Relaxed structures: Fd-3m MgAl2O4(110) on Fm-3m RbBr(110)

2 cells of MgAl2O4(110) on 3 of RbBr(110), with [001] along [1-1-2]; the film is strained by +4.2% and +4.2% in the plane and −1.9% along its normal. The learned potential PET-MAD placed the film on the substrate, for up to three pairs of terminations. DFT then relaxed up to 6 Å on each side of the interface, with the rest of the substrate held and the rest of the film rigid, and the same atoms of each slab alone.

The interface (56 Al, 24 Br, 28 Mg, 112 O and 24 Rb atoms), relaxed in r2SCAN+rVV10:
244
Lattice="4.8483 6.8565 0 -9.6966 6.8565 0 0 0 51.84" pbc="T T F"
Rb -2.432 3.425 6.642
Rb 2.417 3.425 6.642
Br -7.259 6.854 6.627
Br -2.41 6.854 6.627
Br 2.438 6.854 6.627
Rb -2.432 10.281 6.642
Br -4.853 3.432 8.949
Br -0.005 3.432 8.949
Br -4.853 10.288 8.949
Rb -9.69 6.859 8.956
Rb -4.842 6.859 8.956
Rb 0.007 6.859 8.956
Rb -2.424 3.428 11.419
Rb 2.424 3.428 11.419
Br -7.272 6.856 11.419
Br -2.424 6.856 11.419
Br 2.424 6.856 11.419
Rb -2.424 10.285 11.419
Rb 0 0 13.843
Br -4.848 3.428 13.843
Br 0 3.428 13.843
Rb -4.848 6.856 13.843
Rb 0 6.856 13.843
Br -4.848 10.285 13.843
Rb -2.424 3.428 16.267
Rb 2.424 3.428 16.267
Br -7.272 6.856 16.267
Br -2.424 6.856 16.267
Br 2.424 6.856 16.267
Rb -2.424 10.285 16.267
Rb 0 0 18.692
Br -4.848 3.428 18.692
Br 0 3.428 18.692
Rb -4.848 6.856 18.692
Rb 0 6.856 18.692
Br -4.848 10.285 18.692
Rb 2.402 3.43 21.116
Br -7.461 6.82 21.068
Br -2.187 6.888 21.076
Br 2.243 6.857 21.137
Rb -2.403 10.327 21.108
Rb -2.307 3.388 21.242
Rb -4.783 6.958 22.847
Br -4.776 10.134 23.396
Br 0.172 2.721 23.569
Rb 4.1 6.397 23.765
Br -3.94 3.788 24.293
Rb -0.867 7.541 24.41
O -4.074 7.252 25.47
Al -0.961 3.147 25.74
O -0.686 4.94 25.722
O -1.86 1.394 25.795
O -6.63 4.849 25.784
Al -5.352 6.173 25.912
Mg -3.761 8.87 26.708
Mg -2.491 5.414 26.764
Mg 0.893 5.544 26.837
O 0.196 2.379 26.919
O -6.545 7.04 26.95
O 3.055 5.644 27.033
O 0.521 7.457 27.005
O -1.801 9.08 26.98
Al -3.06 12.205 27.047
O -2.155 3.489 27.148
Al 3.852 7.261 27.077
Al 1.712 8.791 27.144
Al -0.899 10.635 27.142
O -4.311 10.912 27.069
O -4.538 5.268 27.211
Mg -7.762 8.508 27.286
O -9.03 6.715 27.714
O 0.34 9.651 28.149
Al -5.755 11.305 28.127
Al -0.803 8.05 28.201
O -1.837 1.322 28.383
Al -0.777 3.022 28.395
O -6.754 4.817 28.362
Al -5.539 6.386 28.445
O -1.911 6.468 28.396
O -6.807 9.819 28.406
O 0.361 4.588 28.505
O -4.451 7.982 28.468
O 0.411 2.296 29.722
Mg -3.774 3.842 29.687
Al 1.639 3.82 29.748
O 2.935 5.256 29.708
Al -0.774 5.544 29.731
Mg -8.646 7.248 29.733
Al -3.167 7.241 29.713
O 0.195 7.2 29.746
O -6.628 7.266 29.73
O -1.931 8.704 29.737
Al -5.593 8.941 29.741
O -4.675 10.636 29.719
O -1.761 3.832 29.779
O -4.448 5.739 29.804
Mg 2.174 7.106 29.785
Mg -2.678 10.542 29.765
O 0.36 4.551 30.99
O -1.92 6.465 30.99
O -4.488 7.979 30.99
O -6.769 9.894 30.99
Al -0.78 2.938 31.127
Al -5.628 6.366 31.127
Al -0.78 8.08 31.126
Al -5.628 11.508 31.126
O 2.927 8.18 31.263
O 0.36 9.694 31.263
O -1.921 11.608 31.263
O -4.489 13.122 31.263
O 0.21 2.062 32.524
O -1.936 3.581 32.524
O -4.638 5.49 32.524
Mg -2.626 5.47 32.524
Mg 1.066 5.547 32.525
O 3.078 5.526 32.524
O -6.784 7.009 32.524
Al 4.068 7.222 32.524
O 0.377 7.436 32.524
Mg -7.474 8.899 32.524
Al 1.644 8.937 32.524
Mg -3.783 8.975 32.525
O -1.77 8.954 32.524
Al -0.781 10.65 32.524
O -4.472 10.864 32.524
Al -3.204 12.366 32.524
O 2.928 8.18 33.785
O 0.36 9.694 33.786
O -1.92 11.608 33.785
O -4.488 13.122 33.786
Al -0.78 2.937 33.922
Al -5.628 6.366 33.922
Al -0.78 8.08 33.922
Al -5.628 11.508 33.922
O 0.36 4.551 34.058
O -1.921 6.466 34.059
O -4.489 7.98 34.058
O -6.769 9.894 34.059
O 0.377 2.293 35.319
Mg -3.783 3.833 35.32
O -1.77 3.812 35.319
Al 1.644 3.795 35.32
O 2.912 5.295 35.32
Al -0.781 5.508 35.32
O -4.472 5.722 35.319
O -6.619 7.24 35.319
Al -3.204 7.223 35.32
O 0.21 7.204 35.319
Mg 2.222 7.184 35.32
Mg -8.631 7.261 35.32
O -1.936 8.723 35.32
Al -5.629 8.936 35.32
O -4.638 10.632 35.319
Mg -2.626 10.613 35.32
O 0.36 4.551 36.581
O -1.92 6.465 36.581
O -4.488 7.979 36.581
O -6.769 9.894 36.581
Al -0.78 2.938 36.718
Al -5.628 6.366 36.718
Al -0.78 8.08 36.717
Al -5.628 11.508 36.717
O 2.927 8.18 36.854
O 0.36 9.694 36.854
O -1.921 11.608 36.854
O -4.489 13.122 36.854
O 0.21 2.062 38.115
O -1.936 3.581 38.115
O -4.638 5.49 38.115
Mg -2.626 5.47 38.115
Mg 1.066 5.547 38.116
O 3.078 5.526 38.115
O -6.784 7.009 38.115
Al 4.068 7.222 38.115
O 0.377 7.436 38.115
Mg -7.474 8.899 38.115
Al 1.644 8.937 38.115
Mg -3.783 8.975 38.116
O -1.77 8.954 38.115
Al -0.781 10.65 38.115
O -4.472 10.864 38.115
Al -3.204 12.366 38.115
O 2.928 8.18 39.376
O 0.36 9.694 39.377
O -1.92 11.608 39.376
O -4.488 13.122 39.377
Al -0.78 2.937 39.513
Al -5.628 6.366 39.513
Al -0.78 8.08 39.513
Al -5.628 11.508 39.513
O 0.36 4.551 39.649
O -1.921 6.466 39.65
O -4.489 7.98 39.649
O -6.769 9.894 39.65
O 0.401 2.294 40.877
Mg -3.798 3.811 40.926
O -1.779 3.837 40.878
Al 1.665 3.83 40.908
O 2.92 5.276 40.895
Al -0.753 5.54 40.907
O -4.448 5.723 40.877
Mg 2.173 7.109 40.867
Mg -8.646 7.239 40.926
O 0.193 7.205 40.896
O -6.628 7.265 40.878
Al -3.183 7.259 40.908
O -1.928 8.704 40.895
Al -5.601 8.968 40.907
Mg -2.675 10.538 40.867
O -4.655 10.634 40.896
Al -0.757 2.971 42.183
O 0.351 4.535 42.187
Al -5.605 6.399 42.183
O -1.913 6.474 42.223
O -4.497 7.963 42.187
O -6.761 9.902 42.223
O -1.886 1.372 42.267
O -6.734 4.801 42.267
Al -0.807 8.036 42.48
Al -5.656 11.464 42.48
O 0.398 9.743 42.613
O -4.45 13.172 42.613
Al 3.883 7.231 43.529
Al 1.717 8.763 43.531
Al -0.965 10.659 43.529
Al -3.131 12.191 43.531
O 0.223 1.964 43.603
O -2.029 3.558 43.606
O -4.626 5.392 43.603
Mg -2.689 5.379 43.586
O 3.009 5.663 43.605
O -6.877 6.986 43.606
O 0.528 7.417 43.609
Mg -7.538 8.808 43.586
O -1.839 9.091 43.605
O -4.32 10.845 43.609
Mg 1.028 5.491 43.944
Mg -3.821 8.919 43.944
Al -0.79 2.917 44.79
Al -5.638 6.346 44.79
O -1.849 1.419 44.86
O -6.697 4.847 44.86
O 0.157 4.249 45.223
O -4.692 7.677 45.223

The strained slab of Fd-3m MgAl2O4(110) alone (56 Al, 28 Mg and 112 O atoms), relaxed in r2SCAN+rVV10:
196
Lattice="4.8483 6.8565 0 -9.6966 6.8565 0 0 0 33.6" pbc="T T F"
O -0.597 4.776 6.972
O -3.945 7.138 6.979
O -1.898 1.506 7.173
O -6.608 4.837 7.175
Al -1.029 3.134 7.284
Al -5.359 6.196 7.286
Mg -2.539 5.604 8.078
Mg 0.885 5.564 8.138
Mg -3.708 8.809 8.14
O 0.18 2.323 8.322
O -6.521 7.074 8.319
O 3.049 5.675 8.439
Al 3.856 7.281 8.411
O -4.329 10.885 8.438
Al -3.085 12.18 8.411
O 0.538 7.452 8.472
O -1.813 9.115 8.473
O -2.21 3.57 8.576
O -4.561 5.229 8.581
Al 1.688 8.804 8.596
Al -0.923 10.649 8.599
Mg -7.768 8.482 8.739
O -9.025 6.703 9.091
Al -5.766 11.317 9.507
Al -0.801 8.052 9.616
O 0.336 9.66 9.588
O -1.823 1.345 9.762
Al -0.782 3.026 9.831
O -6.787 4.854 9.762
Al -5.548 6.397 9.831
O -1.915 6.479 9.793
O -6.817 9.832 9.804
O 0.347 4.584 9.875
O -4.454 7.98 9.877
O 0.412 2.293 11.119
Al 1.639 3.83 11.142
Mg -3.769 3.858 11.099
O 2.928 5.26 11.111
Al -0.775 5.551 11.122
Mg -8.658 7.228 11.128
Al -3.171 7.245 11.122
O -6.639 7.278 11.118
Al -5.598 8.948 11.142
O -4.68 10.641 11.11
O -1.763 3.832 11.192
O -4.463 5.742 11.193
Mg 2.172 7.109 11.16
O 0.191 7.197 11.162
O -1.941 8.705 11.163
Mg -2.685 10.543 11.162
O 0.355 4.55 12.389
O -1.926 6.465 12.389
O -4.493 7.978 12.389
O -6.774 9.893 12.389
Al -0.785 2.937 12.526
Al -5.633 6.365 12.526
Al -0.785 8.079 12.525
Al -5.633 11.507 12.525
O 2.922 8.179 12.663
O 0.355 9.693 12.662
O -1.926 11.607 12.663
O -4.494 13.121 12.662
O 0.205 2.061 13.923
O -1.941 3.58 13.923
O -4.643 5.489 13.923
Mg -2.631 5.469 13.924
Mg 1.06 5.546 13.924
O 3.073 5.525 13.923
O -6.789 7.008 13.923
Al 4.062 7.221 13.923
O 0.371 7.435 13.923
Mg -7.479 8.898 13.924
Al 1.639 8.936 13.923
Mg -3.788 8.974 13.924
O -1.776 8.953 13.923
Al -0.786 10.649 13.923
O -4.477 10.863 13.923
Al -3.209 12.364 13.923
O 2.923 8.179 15.184
O 0.355 9.693 15.185
O -1.926 11.607 15.184
O -4.493 13.121 15.185
Al -0.785 2.936 15.321
Al -5.633 6.364 15.321
Al -0.785 8.079 15.321
Al -5.633 11.507 15.321
O 0.355 4.551 15.457
O -1.926 6.465 15.458
O -4.494 7.979 15.457
O -6.775 9.893 15.458
O 0.371 2.292 16.718
Mg -3.788 3.832 16.719
O -1.776 3.811 16.718
Al 1.639 3.794 16.719
O 2.907 5.294 16.719
Al -0.786 5.507 16.719
O -4.477 5.721 16.718
O -6.624 7.239 16.718
Al -3.209 7.222 16.719
O 0.205 7.203 16.719
Mg 2.217 7.183 16.719
Mg -8.636 7.26 16.719
O -1.941 8.722 16.719
Al -5.634 8.935 16.719
O -4.643 10.631 16.719
Mg -2.631 10.612 16.719
O 0.355 4.55 17.98
O -1.926 6.465 17.98
O -4.493 7.978 17.98
O -6.774 9.893 17.98
Al -0.785 2.937 18.117
Al -5.633 6.365 18.117
Al -0.785 8.079 18.116
Al -5.633 11.507 18.116
O 2.922 8.179 18.254
O 0.355 9.693 18.253
O -1.926 11.607 18.254
O -4.494 13.121 18.253
O 0.205 2.061 19.514
O -1.941 3.58 19.514
O -4.643 5.489 19.514
Mg -2.631 5.469 19.515
Mg 1.06 5.546 19.515
O 3.073 5.525 19.514
O -6.789 7.008 19.514
Al 4.062 7.221 19.514
O 0.371 7.435 19.514
Mg -7.479 8.898 19.515
Al 1.639 8.936 19.514
Mg -3.788 8.974 19.515
O -1.776 8.953 19.514
Al -0.786 10.649 19.514
O -4.477 10.863 19.514
Al -3.209 12.364 19.514
O 2.923 8.179 20.775
O 0.355 9.693 20.776
O -1.926 11.607 20.775
O -4.493 13.121 20.776
Al -0.785 2.936 20.912
Al -5.633 6.364 20.912
Al -0.785 8.079 20.912
Al -5.633 11.507 20.912
O 0.355 4.551 21.048
O -1.926 6.465 21.049
O -4.494 7.979 21.048
O -6.775 9.893 21.049
O 0.396 2.293 22.276
Mg -3.803 3.81 22.325
O -1.784 3.836 22.277
Al 1.66 3.829 22.307
O 2.915 5.275 22.294
Al -0.758 5.539 22.307
O -4.453 5.721 22.276
Mg 2.168 7.108 22.266
Mg -8.651 7.238 22.325
O 0.188 7.204 22.295
O -6.633 7.264 22.277
Al -3.188 7.258 22.307
O -1.933 8.703 22.294
Al -5.606 8.967 22.307
Mg -2.681 10.537 22.266
O -4.66 10.633 22.295
Al -0.762 2.97 23.582
O 0.346 4.534 23.586
Al -5.61 6.398 23.582
O -1.918 6.473 23.622
O -4.503 7.962 23.586
O -6.767 9.902 23.622
O -1.891 1.371 23.666
O -6.739 4.8 23.666
Al -0.813 8.035 23.88
Al -5.661 11.463 23.88
O 0.393 9.742 24.012
O -4.456 13.171 24.012
Al 3.878 7.23 24.928
Al 1.712 8.762 24.93
Al -0.971 10.658 24.928
Al -3.137 12.19 24.93
O 0.217 1.963 25.002
O -2.034 3.557 25.005
O -4.631 5.391 25.002
Mg -2.695 5.378 24.985
O 3.004 5.662 25.004
O -6.883 6.985 25.005
O 0.523 7.415 25.008
Mg -7.543 8.807 24.985
O -1.844 9.09 25.004
O -4.326 10.844 25.008
Mg 1.022 5.49 25.343
Mg -3.826 8.918 25.343
Al -0.795 2.917 26.189
Al -5.644 6.345 26.189
O -1.854 1.418 26.259
O -6.703 4.846 26.259
O 0.151 4.248 26.622
O -4.697 7.676 26.622
